Relaxed structures from a DFT study of these cases:
- As in place of one Ni atom 1.4 Å below the Al-terminated NiAl(100) surface
- As in place of one Ni atom 4.3 Å below the Al-terminated NiAl(100) surface

They can include metastable forms, forms that only their symmetry keeps from distorting, and reference structures, such as a clean host or a free molecule. Many lattices were held, and may come from another functional. Learned potentials proposed many of the starting structures, and made any amorphous part.

A slab (40 Al, 1 As and 31 Ni atoms), relaxed in rev-vdW-DF2 with the first 24 atoms held:
72
Lattice="8.1419 0 0 0 8.1419 0 0 0 25" pbc="T T F"
Al 2.035 0 5.5
Al 6.106 0 5.5
Al 0 2.035 5.5
Al 4.071 2.035 5.5
Al 2.035 4.071 5.5
Al 6.106 4.071 5.5
Al 0 6.106 5.5
Al 4.071 6.106 5.5
Ni 0 0 6.939
Ni 4.071 0 6.939
Ni 2.035 2.035 6.939
Ni 6.106 2.035 6.939
Ni 0 4.071 6.939
Ni 4.071 4.071 6.939
Ni 2.035 6.106 6.939
Ni 6.106 6.106 6.939
Al 2.035 0 8.379
Al 6.106 0 8.379
Al 0 2.035 8.379
Al 4.071 2.035 8.379
Al 2.035 4.071 8.379
Al 6.106 4.071 8.379
Al 0 6.106 8.379
Al 4.071 6.106 8.379
Ni 0 0 9.821
Ni 2.036 2.035 9.841
Ni 6.105 2.035 9.841
Ni 0 4.071 9.831
Ni 4.071 4.071 9.821
Ni 2.036 6.107 9.841
Ni 6.105 6.107 9.841
Ni 4.071 0 9.852
Al 2.027 0 11.265
Al 6.116 0 11.265
Al 0 2.031 11.254
Al 4.071 2.045 11.265
Al 2.04 4.071 11.254
Al 6.102 4.071 11.254
Al 0 6.111 11.254
Al 4.071 6.097 11.264
Ni 4.071 0 12.636
Ni 0 0 12.69
Ni 2.016 2.056 12.693
Ni 6.127 2.056 12.693
Ni 0 4.071 12.665
Ni 4.071 4.071 12.69
Ni 2.016 6.087 12.693
Ni 6.127 6.087 12.693
Al 2.016 0 14.106
Al 6.127 0 14.106
Al 4.072 2.056 14.106
Al 4.072 6.087 14.106
Al 0.001 2.065 14.159
Al 2.006 4.071 14.159
Al 6.137 4.071 14.159
Al 0.001 6.077 14.159
Ni 4.072 0 15.452
Ni 2.061 2.011 15.601
Ni 6.082 2.011 15.602
Ni 2.062 6.132 15.601
Ni 6.082 6.132 15.601
Ni 0 0.001 15.737
Ni 4.072 4.071 15.736
Al 0.001 2.098 16.907
Al 1.975 4.072 16.907
Al 6.169 4.071 16.907
Al 0.001 6.045 16.907
Al 2.1 0.001 16.99
Al 6.043 0 16.99
Al 4.072 1.972 16.99
Al 4.072 6.171 16.99
As 0.001 4.072 18.56

A slab (40 Al, 1 As and 31 Ni atoms), relaxed in rev-vdW-DF2 with the first 24 atoms held:
72
Lattice="8.1419 0 0 0 8.1419 0 0 0 25" pbc="T T F"
Al 2.035 0 5.5
Al 6.106 0 5.5
Al 0 2.035 5.5
Al 4.071 2.035 5.5
Al 2.035 4.071 5.5
Al 6.106 4.071 5.5
Al 0 6.106 5.5
Al 4.071 6.106 5.5
Ni 0 0 6.939
Ni 4.071 0 6.939
Ni 2.035 2.035 6.939
Ni 6.106 2.035 6.939
Ni 0 4.071 6.939
Ni 4.071 4.071 6.939
Ni 2.035 6.106 6.939
Ni 6.106 6.106 6.939
Al 2.035 0 8.379
Al 6.106 0 8.379
Al 0 2.035 8.379
Al 4.071 2.035 8.379
Al 2.035 4.071 8.379
Al 6.106 4.071 8.379
Al 0 6.106 8.379
Al 4.071 6.106 8.379
Ni 4.07 0 9.842
Ni 8.141 0 9.84
Ni 2.029 2.042 9.84
Ni 6.112 2.041 9.841
Ni 0.002 4.07 9.796
Ni 4.072 4.071 9.84
Ni 2.029 6.101 9.841
Ni 6.112 6.101 9.84
Al 2.043 0.001 11.261
Al 4.07 2.027 11.26
Al 8.141 2.071 11.27
Al 2.001 4.071 11.27
Al 6.145 4.07 11.269
Al 0.001 6.068 11.269
Al 4.07 6.116 11.26
Al 6.095 8.141 11.261
Ni 4.077 4.073 12.587
Ni 8.139 8.136 12.587
Ni 4.067 0.002 12.691
Ni 2.027 2.042 12.719
Ni 6.109 2.042 12.72
Ni 2.029 6.104 12.719
Ni 6.114 6.098 12.719
Ni 0.002 4.068 12.849
Al 8.133 1.852 14.124
Al 2.218 4.078 14.123
Al 5.942 4.072 14.133
Al 8.139 6.271 14.133
Al 2.026 0.003 14.162
Al 4.065 2.043 14.16
Al 4.074 6.105 14.159
Al 6.107 8.137 14.159
Ni 4.068 0.004 15.527
As 0.027 4.048 15.491
Ni 2.026 2.045 15.648
Ni 6.087 2.017 15.634
Ni 2.049 6.124 15.638
Ni 6.09 6.12 15.654
Ni 4.08 4.079 15.856
Ni 8.136 8.132 15.859
Al 2.103 0.009 17.036
Al 6.027 0.004 17.044
Al 4.062 1.971 17.038
Al 4.068 6.186 17.045
Al 6.13 4.064 17.228
Al 0 6.082 17.233
Al 8.128 2.036 17.251
Al 2.037 4.086 17.254

A slab (40 Al, 1 As and 31 Ni atoms), relaxed in rev-vdW-DF2 with the first 24 atoms held:
72
Lattice="8.1419 0 0 0 8.1419 0 0 0 25" pbc="T T F"
Al 2.035 0 5.5
Al 6.106 0 5.5
Al 0 2.035 5.5
Al 4.071 2.035 5.5
Al 2.035 4.071 5.5
Al 6.106 4.071 5.5
Al 0 6.106 5.5
Al 4.071 6.106 5.5
Ni 0 0 6.939
Ni 4.071 0 6.939
Ni 2.035 2.035 6.939
Ni 6.106 2.035 6.939
Ni 0 4.071 6.939
Ni 4.071 4.071 6.939
Ni 2.035 6.106 6.939
Ni 6.106 6.106 6.939
Al 2.035 0 8.379
Al 6.106 0 8.379
Al 0 2.035 8.379
Al 4.071 2.035 8.379
Al 2.035 4.071 8.379
Al 6.106 4.071 8.379
Al 0 6.106 8.379
Al 4.071 6.106 8.379
Ni 0.001 0 9.758
Ni 4.075 0 9.823
Ni 0.001 4.07 9.823
Ni 2.022 2.024 9.863
Ni 6.118 2.023 9.863
Ni 4.071 4.071 9.864
Ni 2.022 6.119 9.863
Ni 6.117 6.12 9.864
Al 2.078 0.001 11.241
Al 6.071 0.001 11.245
Al 0 2.074 11.243
Al 0 6.066 11.242
Al 4.07 2.044 11.292
Al 2.043 4.071 11.294
Al 6.098 4.071 11.291
Al 4.07 6.099 11.293
Ni 4.074 0.001 12.683
Ni 4.071 4.071 12.728
Ni 8.139 4.07 12.682
Ni 2.049 2.048 12.763
Ni 6.093 2.05 12.76
Ni 2.047 6.096 12.764
Ni 6.093 6.092 12.761
As 0.009 8.139 12.919
Al 4.073 2.046 14.221
Al 2.043 4.071 14.217
Al 6.095 4.07 14.222
Al 4.072 6.098 14.219
Al 2.249 0.002 14.319
Al 5.905 0 14.315
Al 8.141 2.242 14.316
Al 8.139 5.896 14.317
Ni 0.008 8.139 15.419
Ni 4.066 4.073 15.648
Ni 2.032 2.033 15.716
Ni 6.112 2.031 15.721
Ni 2.03 6.111 15.712
Ni 6.109 6.11 15.72
Ni 4.081 0.003 16.009
Ni 8.133 4.068 16.01
Al 6.219 -0.001 17.133
Al 0.005 1.927 17.132
Al 4.071 2.092 17.12
Al 2.084 4.073 17.116
Al 6.046 4.071 17.122
Al 4.068 6.055 17.117
Al 0.003 6.211 17.132
Al 1.938 8.141 17.132
